Relaxed structures from a DFT study of randomly placed Si atoms on Zr sites in ZrN (Fm-3m); 2.9 per 100 lattice sites, or 6% of the Zr sites

They can include metastable forms, forms that only their symmetry keeps from distorting, and reference structures, such as a clean host or a free molecule. Many lattices were held, and may come from another functional. Learned potentials proposed many of the starting structures, and made any amorphous part.

A periodic cell (104 N, 6 Si and 98 Zr atoms), relaxed in PBEsol with the lattice free:
208
Lattice="6.8028 -9.0646 6.7992 -11.3317 -6.7923 0.0019 4.5362 -6.795 -11.3286" pbc="T T T"
Zr 4.527 -6.793 -11.3
N -4.528 -15.634 -9.05
N -6.528 -13.574 -9.05
Zr 0.002 -13.595 -9.053
N -4.534 -11.595 -9.054
Zr -2.289 -11.308 -9.071
Zr 2.275 -11.304 -9.057
Zr -0.003 -9.061 -9.056
Zr 4.539 -9.039 -9.053
Zr 2.267 -6.773 -9.063
Si -4.525 -13.583 -9.038
N -2.495 -13.597 -9.05
N 0.003 -11.334 -9.049
N -2.261 -9.044 -9.05
N 2.259 -9.045 -9.044
N -4.536 -13.596 -7.029
Si -1.959 -18.4 -6.777
N -0.124 -18.245 -6.787
Zr -4.508 -15.88 -6.781
N -2.252 -15.882 -6.79
N 2.252 -15.853 -6.799
Zr -0.018 -15.824 -6.799
Zr -2.26 -13.567 -6.788
N 0.001 -13.584 -6.798
Zr 2.255 -13.581 -6.778
N 4.538 -13.583 -6.798
Zr 6.774 -13.565 -6.797
N -6.787 -11.338 -6.815
Zr -4.53 -11.311 -6.807
N -2.269 -11.32 -6.806
Zr 0.001 -11.345 -6.78
N 2.254 -11.314 -6.8
Zr 4.499 -11.297 -6.79
N 6.813 -11.34 -6.797
Zr -2.256 -9.053 -6.795
N 4.547 -9.052 -6.804
N -4.531 -9.035 -6.81
Zr 2.267 -9.046 -6.808
N 0.005 -8.817 -6.8
Si 0.008 -6.784 -6.81
N 2.011 -6.794 -6.802
Zr 4.545 -6.8 -6.805
Zr 2.274 -4.544 -6.814
N -2.234 -18.145 -4.906
N 0.01 -20.401 -4.819
N 0.01 -6.793 -4.736
Zr -2.264 -15.863 -4.553
Zr -6.801 -11.328 -4.552
Zr 6.819 -11.326 -4.561
Zr -4.522 -9.058 -4.554
Zr 2.26 -20.381 -4.508
Zr 0.021 -18.136 -4.491
N 2.26 -18.117 -4.534
Zr 4.512 -18.117 -4.508
N 6.788 -18.118 -4.528
N -4.526 -15.862 -4.53
Zr 2.262 -15.867 -4.516
N 4.545 -15.855 -4.538
Zr 6.812 -15.854 -4.543
N 9.066 -15.847 -4.544
Zr -4.535 -13.601 -4.526
N -2.272 -13.593 -4.526
Zr -0.007 -13.588 -4.529
N 2.267 -13.602 -4.517
Zr 4.538 -13.595 -4.51
N 6.807 -13.59 -4.548
Zr 9.087 -13.608 -4.497
N -4.528 -11.329 -4.522
Zr -2.256 -11.321 -4.539
N 0.006 -11.319 -4.522
Zr 2.263 -11.32 -4.521
N 4.539 -11.322 -4.535
N -6.786 -9.056 -4.53
N -2.266 -9.063 -4.535
Zr 0.004 -9.056 -4.531
Zr 4.541 -9.053 -4.543
N -4.535 -6.794 -4.525
Zr -2.258 -6.798 -4.54
Zr 2.28 -6.791 -4.545
N 4.543 -6.797 -4.523
Zr 0.004 -4.532 -4.535
N 2.264 -4.527 -4.541
N -0.008 -15.856 -4.298
N 2.275 -9.053 -4.298
Zr 0.017 -20.395 -2.261
Zr -2.241 -18.136 -2.252
Zr 2.242 -18.121 -2.277
N 0 -17.837 -2.253
Zr -4.515 -15.873 -2.283
N -2.13 -15.869 -2.266
Si 0.05 -15.853 -2.267
N 2.003 -15.858 -2.263
Zr 4.538 -15.855 -2.256
N 0.007 -13.851 -2.262
N -4.529 -13.606 -2.262
Zr -2.254 -13.607 -2.275
Zr 2.265 -13.603 -2.258
N 4.55 -13.6 -2.26
Zr 6.817 -13.575 -2.28
N -6.795 -11.32 -2.251
Zr -4.52 -11.34 -2.255
N -2.258 -11.318 -2.262
Zr 0.022 -11.299 -2.273
Zr 4.529 -11.337 -2.274
N 6.808 -11.318 -2.267
N 2.274 -11.078 -2.266
N -9.069 -9.067 -2.262
N -4.515 -9.06 -2.26
Zr -2.254 -9.05 -2.273
N 0.26 -9.062 -2.269
N 4.343 -9.063 -2.27
Zr -6.814 -9.046 -2.257
Si 2.27 -9.045 -2.267
N 2.266 -7.033 -2.267
N -6.79 -6.793 -2.275
Zr -4.53 -6.789 -2.265
N -2.268 -6.79 -2.269
Zr 0.007 -6.799 -2.265
Zr 4.529 -6.809 -2.274
Zr -2.249 -4.535 -2.272
N 0.006 -4.519 -2.263
Zr 2.261 -4.51 -2.259
Zr 0.003 -2.278 -2.272
N 9.063 -13.6 -2.244
N 6.804 -15.853 -2.022
N 0.015 -15.851 -0.235
N 2.277 -9.057 -0.244
N -2.263 -18.117 -0.022
Zr 0.006 -18.13 -0.021
N -4.526 -15.869 -0.029
N 4.793 -15.857 0.003
Zr -2.266 -15.848 -0.006
Zr 2.265 -15.849 -0.011
N 6.805 -13.834 -0.004
Zr -4.533 -13.607 -0.007
N -2.261 -13.589 -0.014
Zr 0.006 -13.588 0.006
N 2.263 -13.602 -0.01
Zr 4.531 -13.602 -0.013
Zr -6.795 -11.334 -0.011
N -4.525 -11.336 -0.017
Zr -2.274 -11.338 0.014
N 0.002 -11.316 -0.016
Zr 2.282 -11.339 -0.011
N 4.543 -11.32 -0.01
Zr 6.8 -11.294 -0.003
Zr -9.045 -9.066 0.021
N -6.795 -9.067 0.016
Zr -4.544 -9.068 0.034
N -2.276 -9.071 -0.005
Zr 0.011 -9.063 -0.011
Zr 4.541 -9.046 0.01
Zr -6.81 -6.806 0.015
N -4.53 -6.789 0.002
Zr -2.269 -6.799 -0.013
N 0.008 -6.791 -0.022
Zr 2.286 -6.784 0.019
N 4.539 -6.799 -0.028
N -6.806 -4.531 0.002
Zr -4.549 -4.517 0.019
N -2.272 -4.52 0.004
Zr 0.016 -4.518 0.008
N 2.269 -4.527 0.002
N 0.013 -2.26 0.005
Zr -2.264 -2.237 0.012
N -9.068 -6.796 0.219
Zr -4.531 -15.859 2.243
Zr 2.27 -13.591 2.24
Zr -0.003 -11.331 2.248
Zr 4.531 -6.808 2.25
Zr -2.254 -18.127 2.262
N -2.263 -15.862 2.283
Zr 0.006 -15.852 2.288
Zr -2.268 -13.595 2.258
N 0.005 -13.59 2.284
N 4.539 -13.585 2.254
Zr -4.537 -11.326 2.255
N -2.27 -11.334 2.288
N 2.257 -11.314 2.272
Zr 4.529 -11.315 2.259
N 6.803 -11.333 2.261
Zr -6.798 -9.078 2.31
N -4.533 -9.059 2.301
Zr -2.271 -9.069 2.262
N -0.001 -9.062 2.276
N 4.538 -9.061 2.289
Zr 2.272 -9.043 2.279
N -2.276 -6.792 2.269
Zr 0.014 -6.794 2.252
N 2.268 -6.784 2.283
Zr 2.288 -4.557 2.293
N 0.011 -4.527 2.278
N -4.53 -13.598 2.547
N -6.783 -11.351 2.695
Zr -2.259 -15.859 4.526
N -4.536 -15.614 4.536
Si -4.467 -13.707 4.543
N -2.539 -13.595 4.535
Zr -0.013 -13.598 4.544
N 2.246 -13.591 4.532
N -0.019 -11.335 4.533
Zr 2.266 -11.319 4.538
N 4.533 -11.312 4.537
Zr -0.021 -9.075 4.544
Zr 4.537 -9.06 4.542
N 2.263 -9.047 4.533
N 4.732 -6.672 4.54
Zr -2.285 -11.332 4.555

A periodic cell (104 N, 6 Si and 98 Zr atoms), relaxed in PBEsol with the lattice free:
208
Lattice="-11.3205 -0.0038 -6.7919 -4.5384 9.075 9.078 4.5418 9.0721 -9.0733" pbc="T T T"
N -6.779 9.057 -13.614
Zr -4.52 9.07 -13.592
N -6.784 6.809 -11.33
Zr -4.524 6.795 -11.319
Zr -6.795 9.072 -11.342
N -4.516 9.059 -11.325
Zr -2.251 9.068 -11.33
N -6.795 11.345 -11.327
Zr -4.536 11.323 -11.321
N -9.047 9.054 -11.059
N 0.023 9.064 -11.058
Si -9.051 8.912 -9.184
Zr -9.05 4.538 -9.076
N -6.791 4.524 -9.078
Zr -6.775 6.801 -9.069
N -4.507 6.811 -9.074
Zr -2.254 6.816 -9.075
N -9.049 7.046 -9.065
N 0.035 7.044 -9.07
N -7.053 9.064 -9.068
Zr -4.539 9.076 -9.066
N -2.199 9.064 -9.072
Si 0.138 9.052 -9.064
N 2.043 9.064 -9.05
N 0.01 11.102 -9.059
Zr -6.778 11.341 -9.072
N -4.506 11.332 -9.066
Zr -2.258 11.323 -9.068
N -6.804 13.611 -9.055
Zr -9.054 13.661 -9.057
N -9.056 11.223 -8.979
Si -9.064 10.945 -7.19
N 0.011 9.06 -7.1
N -9.058 9.154 -6.975
N -11.317 2.28 -6.77
Zr -9.059 2.285 -6.799
N -6.794 2.283 -6.784
N -9.062 4.533 -6.796
Zr -6.8 4.538 -6.803
N -4.515 4.54 -6.79
Zr -2.239 4.538 -6.79
N -11.312 6.804 -6.792
Zr -9.054 6.792 -6.789
N -6.797 6.806 -6.803
Zr -4.537 6.827 -6.804
N -2.249 6.806 -6.812
Zr 0.034 6.798 -6.799
N 2.281 6.814 -6.828
Zr -6.773 9.061 -6.791
N -4.5 9.077 -6.815
Zr -2.243 9.073 -6.802
Zr 2.257 9.079 -6.78
N -10.814 11.346 -6.828
N -7.324 11.342 -6.819
Zr -4.476 11.339 -6.797
N -2.264 11.337 -6.799
Zr 0.021 11.333 -6.782
N 2.263 11.341 -6.795
Zr -11.284 13.603 -6.784
Zr -6.835 13.599 -6.802
N -4.529 13.606 -6.785
Zr -2.248 13.602 -6.796
N -9.057 13.958 -6.788
N -11.086 15.873 -6.782
Si -9.06 15.851 -6.755
N -7.017 15.877 -6.783
N -9.056 15.883 -4.73
Zr 2.273 6.803 -4.564
Zr -4.529 9.095 -4.562
Zr -11.287 11.339 -4.563
Zr -6.844 11.335 -4.555
Zr -11.342 2.255 -4.516
N -9.066 2.273 -4.54
Zr -6.791 2.251 -4.53
N -4.509 2.257 -4.527
N -11.325 4.544 -4.514
Zr -9.061 4.537 -4.537
N -6.794 4.537 -4.521
Zr -4.526 4.523 -4.507
N -2.26 4.533 -4.524
Zr 0.02 4.553 -4.544
Zr -11.333 6.827 -4.514
N -9.068 6.809 -4.516
Zr -6.802 6.82 -4.538
N -4.521 6.807 -4.528
Zr -2.237 6.806 -4.542
N 0.012 6.83 -4.53
N -11.315 9.085 -4.514
Zr -9.063 9.096 -4.484
N -6.8 9.078 -4.523
N -2.269 9.058 -4.528
Zr 0.017 9.065 -4.537
N -9.06 11.331 -4.476
Zr -2.234 11.334 -4.522
Zr 2.256 11.345 -4.535
N -4.525 11.35 -4.532
N 0.01 11.609 -4.521
N -11.303 13.6 -4.54
Zr -9.056 13.585 -4.532
N -6.794 13.604 -4.535
Zr -4.56 13.606 -4.535
N -2.034 13.612 -4.525
Si 0.004 13.626 -4.515
N 2.029 13.63 -4.515
Zr -11.319 15.868 -4.524
Zr -6.79 15.877 -4.517
N -4.521 15.864 -4.539
N 0.017 13.622 -2.483
N -6.796 2.26 -2.259
Zr 0.02 2.259 -2.261
N -9.084 4.537 -2.253
Zr -2.254 4.533 -2.261
N 0.008 4.529 -2.267
N -11.33 6.795 -2.262
N -6.796 6.793 -2.257
Zr -4.523 6.796 -2.251
N -2.269 6.804 -2.26
Zr -0.001 6.81 -2.279
N -9.063 9.085 -2.254
Zr -6.8 9.076 -2.267
N -4.506 9.072 -2.264
Zr -2.253 9.086 -2.272
N 0.304 9.07 -2.294
N -13.583 9.35 -2.258
Si -13.58 11.342 -2.262
N -11.525 11.346 -2.258
N -6.806 11.343 -2.257
N -2.274 11.35 -2.265
Zr -0.011 11.341 -2.287
Zr -4.517 11.351 -2.279
Zr -11.323 13.608 -2.268
N -9.056 13.601 -2.264
Zr -6.797 13.612 -2.263
N -4.522 13.609 -2.261
Zr -2.23 13.602 -2.252
N -6.787 15.882 -2.251
Zr -4.521 15.872 -2.274
N -2.257 15.876 -2.252
Zr 0.019 15.899 -2.264
Zr -4.524 2.263 -2.246
N -2.265 2.262 -2.245
Zr -11.348 4.542 -2.237
Zr -6.787 4.523 -2.235
N -4.525 4.537 -2.24
Zr -9.081 6.818 -2.243
Zr -11.342 9.072 -2.246
Zr -9.05 11.347 -2.217
N -13.587 11.365 -0.243
Zr -2.26 2.263 0.017
Zr -9.084 4.516 0.035
N -6.803 4.537 0.014
Zr -4.529 4.532 0.004
Zr -0.009 4.531 0.006
N -2.266 4.552 0.007
Zr -11.356 6.802 0.016
N -9.066 6.797 0.024
Zr -6.793 6.797 0.02
N -4.53 6.785 0.015
Zr -2.259 6.833 0.025
Zr -13.606 9.072 0.02
N -11.339 9.075 0.017
Zr -9.069 9.069 0.018
N -6.788 9.075 0.014
Zr -4.508 9.067 0.028
N -2.281 9.078 -0.011
Zr -0.025 9.079 -0.006
Zr -11.345 11.342 0.025
N -9.057 11.345 0.034
Zr -6.783 11.347 0.028
Zr -2.267 11.347 -0.022
N -4.497 11.353 0
Zr -9.064 13.624 0.003
N -6.778 13.61 0.012
Zr -4.494 13.603 0.007
N -2.241 13.601 0.001
Zr -2.25 15.857 0.01
N -13.6 6.805 0.225
Zr -2.29 4.526 2.299
Zr -9.056 6.789 2.288
N -6.809 6.798 2.29
Zr -4.528 6.81 2.294
N -2.274 6.8 2.297
N -13.616 8.806 2.294
Zr -15.85 9.067 2.278
Zr -11.346 9.079 2.283
N -9.066 9.058 2.295
Zr -6.793 9.073 2.299
N -4.524 9.089 2.3
Zr -2.25 9.096 2.263
Zr -9.076 11.33 2.282
N -6.792 11.344 2.294
Zr -4.513 11.345 2.283
N -4.513 13.601 2.273
Zr -2.24 13.609 2.256
N -4.54 4.547 2.512
N -2.254 11.347 2.512
N -4.534 6.553 4.549
Zr -2.282 6.82 4.549
N -11.336 9.062 4.542
Zr -9.059 9.056 4.539
N -6.797 9.081 4.544
N -4.301 11.34 4.547
N -2.261 13.364 4.53
Zr -6.787 6.817 4.563
Zr -4.52 9.082 4.567
Zr -6.8 11.333 4.56
Zr -6.786 9.07 6.804
N -4.528 9.084 6.819

A periodic cell (104 N, 6 Si and 98 Zr atoms), relaxed in PBEsol with the lattice free:
208
Lattice="0.0003 -9.0721 9.0684 -4.5472 9.0952 9.0913 -13.5864 -2.2597 -2.2593" pbc="T T T"
N -13.595 -2.257 0.002
Zr -11.305 -2.259 0.012
N -9.05 -2.27 0.008
Zr -6.794 -2.275 0.015
Zr -9.056 -0.033 -0.005
N -2.273 0.001 0
N -6.805 0.019 0.267
Zr -13.58 -6.803 2.285
N -13.597 -4.535 2.283
Zr -11.344 -4.539 2.273
N -8.857 -4.543 2.259
N -6.794 -2.62 2.267
Zr -13.586 -2.27 2.273
N -11.322 -2.258 2.278
Zr -9.038 -2.273 2.277
Zr -4.544 -2.289 2.262
N -2.27 -2.28 2.268
N -13.578 0.018 2.269
Zr -11.315 0.014 2.269
N -8.756 0.023 2.257
N -4.85 -0.001 2.261
Zr -2.268 -0.017 2.263
Si -6.792 0.258 2.266
N -6.812 2.102 2.264
N -15.853 2.277 2.287
Zr -9.081 2.267 2.274
N -6.798 0.009 4.242
N -6.805 -4.546 4.348
N -13.59 -6.795 4.544
N -9.048 -6.788 4.49
N -2.271 -4.756 4.525
N -11.299 -4.532 4.544
Zr -9.045 -4.544 4.492
Zr -11.303 -2.271 4.54
N -9.046 -2.267 4.535
Zr -6.791 -2.297 4.52
N -4.535 -2.274 4.525
Zr -2.281 -2.255 4.523
N -15.853 0.009 4.546
Zr -13.587 0.013 4.542
N -11.33 0.003 4.544
Zr -9.052 0.004 4.529
Zr -4.534 -0.004 4.521
N -2.258 -0.009 4.529
Zr -15.864 2.276 4.548
Zr -11.318 2.283 4.529
N -9.061 2.274 4.531
Zr -6.8 2.297 4.547
N -4.534 2.274 4.538
Zr -2.281 2.262 4.53
Zr -9.067 4.545 4.544
Zr -13.57 -9.051 4.551
Zr -11.284 -6.792 4.561
Zr -6.841 -6.795 4.555
Zr -4.558 -4.558 4.553
Zr -13.556 -4.54 4.561
N -13.587 -2.264 4.556
N -13.592 2.282 4.552
N -15.866 4.559 4.558
N -2.285 -6.8 6.578
N -13.599 -9.055 6.812
N -9.045 -9.123 6.819
Zr -11.284 -9.043 6.816
Zr -6.823 -9.038 6.787
Zr -13.592 -6.782 6.814
N -10.874 -6.769 6.835
N -7.259 -6.774 6.824
Zr -4.531 -6.791 6.794
N -9.054 -4.639 6.826
N -13.612 -4.521 6.819
Zr -11.324 -4.513 6.818
Zr -6.793 -4.53 6.818
N -4.505 -4.53 6.811
Zr -2.275 -4.539 6.786
Zr -13.561 -2.275 6.837
N -11.299 -2.257 6.819
Zr -9.049 -2.274 6.767
N -6.821 -2.268 6.81
Zr -4.571 -2.288 6.801
N -2.266 -2.259 6.791
Zr -15.875 0.021 6.828
N -13.596 0.011 6.818
Zr -11.305 0.009 6.815
N -9.057 -0.021 6.825
Zr -6.807 -0.003 6.831
N -4.544 -0.004 6.814
Zr -2.287 0.004 6.783
N -15.875 2.283 6.818
Zr -13.6 2.292 6.834
N -11.339 2.282 6.811
Zr -9.069 2.271 6.811
N -6.802 2.274 6.833
Zr -4.537 2.274 6.807
N -13.588 4.542 6.819
Zr -11.325 4.548 6.796
Zr -15.862 4.553 6.835
N -9.079 4.559 6.799
Zr -6.826 4.552 6.814
N -4.544 4.558 6.812
Zr -13.588 6.79 6.833
N -11.345 6.832 6.836
Si -9.064 -6.424 7.181
N -9.059 -6.769 8.967
N -11.305 -9.056 9.077
Zr -0.003 -9.056 9.063
Zr -13.557 -9.041 9.065
Zr -4.556 -9.047 9.054
N -13.607 -6.784 9.076
Zr -11.322 -6.773 9.097
Zr -6.785 -6.763 9.059
N -4.513 -6.8 9.073
Zr -2.279 -6.803 9.081
N -15.852 -4.513 9.083
Zr -13.583 -4.513 9.093
N -10.934 -4.492 9.109
N -7.213 -4.508 9.09
Zr -4.532 -4.531 9.07
N -2.266 -4.533 9.07
Zr -6.781 -2.258 9.086
N -4.508 -2.261 9.07
Zr -2.271 -2.264 9.068
Zr -15.857 -2.239 9.1
N -13.618 -2.245 9.087
Zr -11.35 -2.238 9.1
N -15.86 0.026 9.093
Zr -13.585 0.004 9.095
N -11.326 0.003 9.101
Zr -9.068 0.02 9.095
N -6.822 0.004 9.069
Zr -4.565 -0.005 9.085
N -2.271 0.013 9.072
Zr -15.876 2.289 9.095
N -13.603 2.289 9.077
Zr -11.317 2.267 9.113
N -9.069 2.268 9.081
Zr -6.818 2.272 9.085
N -4.553 2.281 9.077
Zr -9.076 4.535 9.091
N -6.804 4.544 9.084
N -15.886 4.562 9.101
Zr -13.606 4.567 9.101
Zr -4.559 4.551 9.095
N -9.092 6.827 9.083
Zr -6.837 6.827 9.098
N -4.558 6.826 9.079
N -9.065 -2.381 9.154
N -11.339 4.543 9.315
Si -9.07 -4.191 9.396
N -9.061 -4.405 11.219
Zr -13.551 -6.768 11.327
N -11.31 -6.785 11.344
Zr -4.542 -6.772 11.324
N -2.254 -6.81 11.323
N -4.508 -4.514 11.334
Zr -2.268 -4.536 11.342
N -4.529 0.012 11.347
Zr -13.589 2.29 11.322
Si -11.311 4.557 11.334
Zr -15.874 -4.504 11.356
N -13.619 -4.507 11.361
Zr -11.339 -4.52 11.365
Zr -6.785 -4.516 11.351
N -7.122 -2.262 11.355
Zr -4.547 -2.258 11.353
N -15.846 -2.237 11.365
Zr -13.608 -2.239 11.352
N -11.017 -2.229 11.368
N -9.068 -0.232 11.363
Zr -15.84 0.039 11.366
N -13.612 0.027 11.375
Zr -11.329 0.032 11.376
Zr -6.799 0.026 11.354
N -15.853 2.294 11.368
Zr -9.093 2.276 11.37
Zr -4.569 2.273 11.359
N -11.346 2.558 11.373
N -9.315 4.527 11.359
Zr -6.818 4.549 11.363
N -4.565 4.544 11.364
Zr -4.567 6.815 11.356
Si -9.069 -2.109 11.523
N -6.818 2.287 11.565
N -9.063 -2.246 13.397
Zr -13.583 -4.521 13.611
N -11.325 -4.503 13.63
N -6.821 -4.497 13.612
Zr -4.565 -4.52 13.587
Zr -6.785 -2.262 13.606
N -4.528 -2.258 13.622
Zr -15.863 -2.23 13.628
N -13.614 -2.238 13.637
Zr -11.342 -2.219 13.64
N -15.847 0.035 13.634
N -11.36 0.038 13.643
Zr -4.553 0.023 13.614
N -6.816 0.252 13.619
N -8.789 2.297 13.627
Si -6.82 2.292 13.628
N -4.812 2.293 13.632
Zr -13.592 0.059 13.662
Zr -9.098 0.07 13.651
N -15.859 -2.237 15.896
Zr -9.09 -2.221 15.912
N -6.825 -2.248 15.884
Zr -4.562 -2.237 15.87
N -9.082 0.035 15.89
Zr -6.831 0.035 15.891
N -4.547 0.03 15.885
